Relaxed crystal structures

K2ZrV2O8 (P-3), relaxed in r2SCAN+U:
{"group": "P-3", "cell": {"a": 5.43, "c": 9.099}, "sites": [["K", "2d", "1/3", "2/3", 0.3369], ["Zr", "1a", 0, 0, 0], ["V", "2d", "1/3", "2/3", 0.8092], ["O", "2d", "1/3", "2/3", 0.6273], ["O", "6g", 0.0606, 0.3394, 0.8662]]}

K2ZrV2O8 (P-3m1), no spin, relaxed in r2SCAN+U:
{"group": "P-3m1", "cell": {"a": 5.785, "c": 8.418}, "sites": [["K", "2d", "1/3", "2/3", 0.2905], ["Zr", "1a", 0, 0, 0], ["V", "2d", "1/3", "2/3", 0.7915], ["O", "2d", "1/3", "2/3", 0.5973], ["O", "6i", 0.1694, 0.3388, 0.8565]]}

CuNiV4O12 (C2), relaxed in r2SCAN+U:
{"group": "C2", "cell": {"a": 9.76, "b": 8.753, "c": 5.822, "beta": 109.39}, "sites": [["Cu", "2a", 0, -0.0021, 0], ["Ni", "2b", 0, 0.8363, 0.5], ["V", "4c", 0.1996, 0.5063, 0.4835], ["V", "4c", 0.205, 0.3229, 0.9915], ["O", "4c", 0.1103, 0.8376, 0.8924], ["O", "4c", 0.1203, 0.003, 0.4215], ["O", "4c", 0.1353, 0.4249, 0.1873], ["O", "4c", 0.1418, 0.4008, 0.6975], ["O", "4c", 0.1438, 0.6842, 0.4718], ["O", "4c", 0.1474, 0.1444, 0.9829]]}

CuNiV4O12 (P-1), relaxed in r2SCAN+U:
{"group": "P-1", "cell": {"a": 9.231, "b": 3.476, "c": 6.625, "alpha": 91.43, "beta": 109.63, "gamma": 91.43}, "sites": [["Cu", "1a", 0, 0, 0], ["Ni", "1e", 0.5, 0.5, 0], ["V", "2i", 0.3036, 0.4705, 0.3414], ["V", "2i", 0.7988, 0.016, 0.3298], ["O", "2i", 0.1545, 0.4369, 0.1146], ["O", "2i", 0.462, 0.4918, 0.2736], ["O", "2i", 0.1953, 0.4807, 0.5752], ["O", "2i", 0.6478, 0.0033, 0.1042], ["O", "2i", 0.9574, 0.0098, 0.261], ["O", "2i", 0.696, 0.0215, 0.5643]]}
